Relaxed structures: Fm-3m CaO(100) on C2/m MgMoO4(110)

8 cells of CaO(100) on 2 of MgMoO4(110), with [01-1] along [1-10]; the film is strained by +2.5% and +0.0% in the plane and −0.4% along its normal. The learned potential PET-MAD placed the film on the substrate, for up to three pairs of terminations. DFT then relaxed up to 6 Å on each side of the interface, with the rest of the substrate held and the rest of the film rigid, and the same atoms of each slab alone.

The interface (64 Ca, 24 Mg, 24 Mo and 160 O atoms), relaxed in r2SCAN+rVV10:
272
Lattice="6.8867 0 0 3.1172 13.6864 0 0 0 50.4" pbc="T T F"
O 5.512 4.83 6.579
O 7.071 11.674 6.579
O 5.163 0.81 6.809
O 7.186 2.544 6.834
O 6.721 7.653 6.809
O 8.745 9.387 6.834
Mg 5.141 2.883 7.038
O 3.134 3.111 7.009
O 1.417 5.367 7.014
Mg 6.699 9.727 7.038
O 4.693 9.955 7.009
O 2.976 12.21 7.014
O 2.33 0.213 7.071
O 3.889 7.056 7.071
Mg 0.319 0.488 7.206
Mg 1.877 7.331 7.206
Mo 5.491 6.407 7.359
Mo 7.05 13.25 7.359
Mo 1.557 3.679 7.51
Mo 3.115 10.523 7.51
O 5.002 3.067 9.009
O 6.56 9.91 9.009
O 5.786 6.157 9.068
O 7.344 13.001 9.068
O 0.619 0.652 9.164
O 1.351 3.63 9.243
O 2.178 7.495 9.164
O 2.909 10.473 9.243
Mo 4.761 2.995 10.727
Mo 6.32 9.838 10.727
Mo 0.877 0.252 10.835
Mo 2.435 7.095 10.835
Mg 6.024 6.198 11.103
O 3.998 6.378 11.079
Mg 7.583 13.041 11.103
O 5.557 13.221 11.079
O 4.911 1.319 11.211
O 3.184 3.532 11.19
O 8.083 5.842 11.195
O 6.47 8.162 11.211
O 4.742 10.375 11.19
O 9.642 12.686 11.195
Mg 1.202 3.787 11.276
Mg 2.76 10.631 11.276
O 5.986 4.106 11.531
O 7.544 10.949 11.531
O 0.892 1.812 11.732
O 2.451 8.656 11.732
O 6.204 6.262 13.208
O 7.763 13.105 13.208
O 1.111 3.969 13.409
O 2.67 10.812 13.409
Mg 5.895 4.287 13.664
Mg 7.453 11.13 13.664
Mg 1.079 1.882 13.816
O 5.904 2.239 13.773
O 2.18 6.76 13.807
Mg 2.638 8.725 13.816
O 7.462 9.083 13.773
O 3.739 13.603 13.807
O 3.107 1.673 13.895
O 3.903 4.514 13.87
O 4.666 8.516 13.895
O 5.462 11.357 13.87
Mo 4.679 0.965 14.138
Mo 6.238 7.808 14.138
Mo 2.308 5.067 14.279
Mo 3.866 11.911 14.279
O 5.858 4.522 15.665
O 7.416 11.365 15.665
O 4.937 0.556 15.811
O 1.327 2.078 15.832
O 6.496 7.399 15.811
O 2.886 8.922 15.832
O 1.966 4.955 15.978
O 3.524 11.799 15.978
Mo 5.516 4.41 17.364
Mo 7.074 11.253 17.364
Mo 1.586 1.669 17.505
Mo 3.144 8.513 17.505
O 3.158 0.961 17.748
O 4.716 7.804 17.748
Mg 5.186 0.752 17.827
O 5.643 2.718 17.836
O 3.92 4.963 17.773
Mg 6.744 7.595 17.827
O 7.202 9.561 17.836
O 5.479 11.807 17.773
O 0.361 0.395 17.87
O 1.92 7.238 17.87
Mg 1.929 5.19 17.979
Mg 3.487 12.034 17.979
O 6.713 5.509 18.234
O 8.271 12.352 18.234
O 1.619 3.215 18.436
O 3.178 10.059 18.436
O 5.373 0.822 19.911
O 6.931 7.665 19.911
O 1.838 5.372 20.112
O 3.396 12.215 20.112
O 6.604 3.665 20.308
Mg 6.65 5.701 20.346
O 1.366 1.294 20.409
Mg 1.798 3.268 20.441
O 4.663 5.952 20.454
Mg 3.361 10.089 20.548
Mg 8.154 12.543 20.474
O 2.865 8.123 20.559
O 5.397 9.912 20.567
O 8.188 10.483 20.568
O 6.166 12.73 20.574
O 3.835 3.095 20.72
Mo 5.434 2.398 20.767
Mo 6.948 9.199 20.88
Mo 3.084 6.431 20.979
Mo 4.585 13.32 20.977
O 5.945 1.997 22.372
O 1.728 3.343 22.41
O 6.69 5.78 22.35
O 7.103 8.838 22.578
O 3.654 10.031 22.598
O 7.83 12.892 22.573
O 2.954 6.253 22.702
O 4.208 13.266 22.675
O 3.921 2.28 23.986
Mo 2.319 2.968 23.993
Mo 6.493 5.879 24.074
Mg 5.968 2.292 24.276
Mo 3.84 9.838 24.32
Mo 7.567 12.863 24.294
O 5.001 6.704 24.475
O 1.135 1.801 24.708
O 6.296 4.203 24.705
O 7.784 6.922 24.717
Mg 7.454 9.149 24.689
O 5.478 9.354 24.741
O 7.825 11.162 24.709
O 5.918 13.282 24.707
Mg 3.021 6.445 24.766
O 2.595 8.617 24.782
Mg 3.926 13.411 24.804
O 5.752 0.353 24.868
O 2.38 4.514 24.856
O 3.62 11.468 24.955
O 3.551 6.249 26.854
O 7.234 9.467 26.889
Ca 5.485 11.299 26.919
Ca 5.405 7.848 26.965
Ca 8.949 11.281 26.996
O 3.78 13.143 26.99
Ca 2.254 1.11 27.093
Ca 5.516 4.386 27.076
O 3.776 9.612 27.119
O 7.236 12.923 27.103
Ca 5.656 1.017 27.193
O 3.874 2.721 27.16
O 7.228 2.751 27.247
Ca 1.956 4.454 27.151
O 7.064 6.116 27.223
Ca 1.952 7.871 27.152
O 2.211 1.017 29.434
Ca 3.76 6.168 29.434
O 2.01 7.878 29.44
O 5.441 7.879 29.397
Ca 3.737 9.593 29.412
Ca 7.149 9.583 29.399
O 5.433 11.285 29.369
O 8.866 11.275 29.388
Ca 3.681 12.996 29.408
Ca 7.104 12.972 29.423
O 5.656 0.993 29.48
Ca 3.861 2.747 29.467
Ca 7.3 2.734 29.487
O 2.102 4.468 29.462
O 5.482 4.469 29.458
Ca 7.164 6.165 29.463
Ca 2.189 1.026 31.811
Ca 5.633 1.026 31.811
O 3.87 2.737 31.811
O 7.314 2.737 31.811
Ca 2.108 4.448 31.811
Ca 5.551 4.448 31.811
O 3.789 6.158 31.811
O 7.232 6.158 31.811
Ca 2.026 7.869 31.811
Ca 5.47 7.869 31.811
O 3.707 9.58 31.811
O 7.151 9.58 31.811
Ca 5.388 11.291 31.811
Ca 8.831 11.291 31.811
O 3.626 13.002 31.811
O 7.069 13.002 31.811
O 2.189 1.026 34.199
O 5.633 1.026 34.199
Ca 3.87 2.737 34.199
Ca 7.314 2.737 34.199
O 2.108 4.448 34.199
O 5.551 4.448 34.199
Ca 3.789 6.158 34.199
Ca 7.232 6.158 34.199
O 2.026 7.869 34.199
O 5.47 7.869 34.199
Ca 3.707 9.58 34.199
Ca 7.151 9.58 34.199
O 5.388 11.291 34.199
O 8.831 11.291 34.199
Ca 3.626 13.002 34.199
Ca 7.069 13.002 34.199
Ca 2.189 1.026 36.587
Ca 5.633 1.026 36.587
O 3.87 2.737 36.587
O 7.314 2.737 36.587
Ca 2.108 4.448 36.587
Ca 5.551 4.448 36.587
O 3.789 6.158 36.587
O 7.232 6.158 36.587
Ca 2.026 7.869 36.587
Ca 5.47 7.869 36.587
O 3.707 9.58 36.587
O 7.151 9.58 36.587
Ca 5.388 11.291 36.587
Ca 8.831 11.291 36.587
O 3.626 13.002 36.587
O 7.069 13.002 36.587
O 2.189 1.026 38.975
O 5.633 1.026 38.975
Ca 3.87 2.737 38.975
Ca 7.314 2.737 38.975
O 2.108 4.448 38.975
O 5.551 4.448 38.975
Ca 3.789 6.158 38.975
Ca 7.232 6.158 38.975
O 2.026 7.869 38.975
O 5.47 7.869 38.975
Ca 3.707 9.58 38.975
Ca 7.151 9.58 38.975
O 5.388 11.291 38.975
O 8.831 11.291 38.975
Ca 3.626 13.002 38.975
Ca 7.069 13.002 38.975
O 3.869 2.737 41.346
O 7.312 2.737 41.346
O 3.787 6.159 41.346
O 7.23 6.159 41.346
O 3.705 9.58 41.346
O 7.149 9.58 41.346
O 3.624 13.002 41.346
O 7.067 13.002 41.346
Ca 2.19 1.025 41.354
Ca 5.634 1.025 41.354
Ca 2.109 4.446 41.354
Ca 5.552 4.446 41.354
Ca 2.027 7.868 41.354
Ca 5.471 7.868 41.354
Ca 5.389 11.29 41.354
Ca 8.832 11.29 41.354
O 2.189 1.023 43.674
O 5.632 1.023 43.674
Ca 3.871 2.734 43.702
Ca 7.314 2.734 43.702
O 2.107 4.445 43.674
O 5.551 4.445 43.674
Ca 3.789 6.156 43.702
Ca 7.233 6.156 43.702
O 2.026 7.866 43.674
O 5.469 7.866 43.674
Ca 3.708 9.577 43.702
Ca 7.151 9.577 43.702
O 5.387 11.288 43.674
O 8.831 11.288 43.674
Ca 3.626 12.999 43.702
Ca 7.069 12.999 43.702

The strained slab of Fm-3m CaO(100) alone (64 Ca and 64 O atoms), relaxed in r2SCAN+rVV10:
128
Lattice="6.8867 0 0 3.1172 13.6864 0 0 0 30.24" pbc="T T F"
Ca 2.228 1.032 6.821
Ca 5.672 1.032 6.821
O 3.909 2.743 6.84
O 7.352 2.743 6.84
Ca 2.147 4.454 6.821
Ca 5.59 4.454 6.821
O 3.827 6.164 6.84
O 7.271 6.164 6.84
Ca 2.065 7.875 6.821
Ca 5.509 7.875 6.821
O 3.746 9.586 6.84
O 7.189 9.586 6.84
Ca 5.427 11.297 6.821
Ca 8.87 11.297 6.821
O 3.664 13.008 6.84
O 7.107 13.008 6.84
O 2.228 1.032 9.155
O 5.671 1.032 9.155
Ca 3.909 2.743 9.164
Ca 7.353 2.743 9.164
O 2.146 4.454 9.155
O 5.59 4.454 9.155
Ca 3.828 6.165 9.164
Ca 7.271 6.165 9.164
O 2.065 7.876 9.155
O 5.508 7.876 9.155
Ca 3.746 9.586 9.164
Ca 7.189 9.586 9.164
O 5.427 11.297 9.155
O 8.87 11.297 9.155
Ca 3.664 13.008 9.164
Ca 7.108 13.008 9.164
Ca 2.228 1.033 11.538
Ca 5.672 1.033 11.538
O 3.909 2.744 11.538
O 7.353 2.744 11.538
Ca 2.147 4.455 11.538
Ca 5.59 4.455 11.538
O 3.828 6.165 11.538
O 7.271 6.165 11.538
Ca 2.065 7.876 11.538
Ca 5.508 7.876 11.538
O 3.746 9.587 11.538
O 7.189 9.587 11.538
Ca 5.427 11.298 11.538
Ca 8.87 11.298 11.538
O 3.664 13.009 11.538
O 7.108 13.009 11.538
O 2.228 1.033 13.926
O 5.672 1.033 13.926
Ca 3.909 2.744 13.926
Ca 7.353 2.744 13.926
O 2.147 4.455 13.926
O 5.59 4.455 13.926
Ca 3.828 6.165 13.926
Ca 7.271 6.165 13.926
O 2.065 7.876 13.926
O 5.508 7.876 13.926
Ca 3.746 9.587 13.926
Ca 7.189 9.587 13.926
O 5.427 11.298 13.926
O 8.87 11.298 13.926
Ca 3.664 13.009 13.926
Ca 7.108 13.009 13.926
Ca 2.228 1.033 16.314
Ca 5.672 1.033 16.314
O 3.909 2.744 16.314
O 7.353 2.744 16.314
Ca 2.147 4.455 16.314
Ca 5.59 4.455 16.314
O 3.828 6.165 16.314
O 7.271 6.165 16.314
Ca 2.065 7.876 16.314
Ca 5.508 7.876 16.314
O 3.746 9.587 16.314
O 7.189 9.587 16.314
Ca 5.427 11.298 16.314
Ca 8.87 11.298 16.314
O 3.664 13.009 16.314
O 7.108 13.009 16.314
O 2.228 1.033 18.703
O 5.672 1.033 18.703
Ca 3.909 2.744 18.703
Ca 7.353 2.744 18.703
O 2.147 4.455 18.703
O 5.59 4.455 18.703
Ca 3.828 6.165 18.703
Ca 7.271 6.165 18.703
O 2.065 7.876 18.703
O 5.508 7.876 18.703
Ca 3.746 9.587 18.703
Ca 7.189 9.587 18.703
O 5.427 11.298 18.703
O 8.87 11.298 18.703
Ca 3.664 13.009 18.703
Ca 7.108 13.009 18.703
Ca 2.229 1.032 21.081
Ca 5.673 1.032 21.081
O 3.907 2.744 21.073
O 7.351 2.744 21.073
Ca 2.148 4.453 21.081
Ca 5.591 4.453 21.081
O 3.826 6.166 21.073
O 7.269 6.166 21.073
Ca 2.066 7.875 21.081
Ca 5.51 7.875 21.081
O 3.744 9.587 21.073
O 7.188 9.587 21.073
Ca 5.428 11.297 21.081
Ca 8.871 11.297 21.081
O 3.663 13.009 21.073
O 7.106 13.009 21.073
O 2.228 1.03 23.402
O 5.671 1.03 23.402
Ca 3.91 2.741 23.429
Ca 7.353 2.741 23.429
O 2.146 4.452 23.402
O 5.589 4.452 23.402
Ca 3.828 6.163 23.429
Ca 7.271 6.163 23.429
O 2.064 7.873 23.402
O 5.508 7.873 23.402
Ca 3.747 9.584 23.429
Ca 7.19 9.584 23.429
O 5.426 11.295 23.402
O 8.87 11.295 23.402
Ca 3.665 13.006 23.429
Ca 7.108 13.006 23.429
